Relaxed structures from a DFT study of Ruddlesden-Popper Ba3Zr2O7; (001) film at +2% biaxial strain

They can include metastable forms, forms that only their symmetry keeps from distorting, and reference structures, such as a clean host or a free molecule. Many lattices were held, and may come from another functional. Learned potentials proposed many of the starting structures, and made any amorphous part.

A crystal, started in the Ruddlesden–Popper n = 2 structure (Ba3Zr2O7), loosely relaxed in PBEsol while clamped as a (001) film:
{"group": "I4/mmm", "cell": {"a": 4.265, "c": 21.386}, "sites": [["Ba", "2b", 0, 0, 0.5], ["Ba", "4e", 0, 0, 0.3151], ["O", "2a", 0, 0, 0], ["O", "4e", 0, 0, 0.1944], ["O", "8g", 0, 0.5, 0.0966], ["Zr", "4e", 0, 0, 0.098]]}

A crystal, started in the Ruddlesden–Popper n = 2 structure (Ba3Zr2O7), relaxed in PBEsol while clamped as a (001) film:
{"group": "Cmcm", "cell": {"a": 21.354, "b": 6.032, "c": 6.032}, "sites": [["Ba", "4c", 0, 0.2511, 0.25], ["Ba", "8g", 0.1852, 0.2407, 0.25], ["O", "4c", 0, 0.2772, 0.75], ["O", "8e", 0.0918, 0, 0], ["O", "8e", 0.1016, 0.5, 0], ["O", "8g", 0.1941, 0.2192, 0.75], ["Zr", "8g", 0.0979, 0.2508, 0.75]]}

A crystal, started in the Ruddlesden–Popper n = 2 structure (Ba3Zr2O7), relaxed in r2SCAN+rVV10 while clamped as a (001) film:
{"group": "Cmcm", "cell": {"a": 21.517, "b": 6.046, "c": 6.046}, "sites": [["Ba", "4c", 0, 0.2505, 0.25], ["Ba", "8g", 0.1853, 0.247, 0.25], ["O", "4c", 0, 0.2588, 0.75], ["O", "8e", 0.0948, 0, 0], ["O", "8e", 0.0979, 0.5, 0], ["O", "8g", 0.1938, 0.2399, 0.75], ["Zr", "8g", 0.0976, 0.2502, 0.75]]}

A crystal, started in the Ruddlesden–Popper n = 2 structure (Ba3Zr2O7), relaxed in LDA while clamped as a (001) film:
{"group": "Cmcm", "cell": {"a": 21.173, "b": 5.985, "c": 5.985}, "sites": [["Ba", "4c", 0, 0.2514, 0.25], ["Ba", "8g", 0.1852, 0.2408, 0.25], ["O", "4c", 0, 0.2802, 0.75], ["O", "8e", 0.0913, 0, 0], ["O", "8e", 0.1019, 0.5, 0], ["O", "8g", 0.1944, 0.2169, 0.75], ["Zr", "8g", 0.098, 0.2507, 0.75]]}
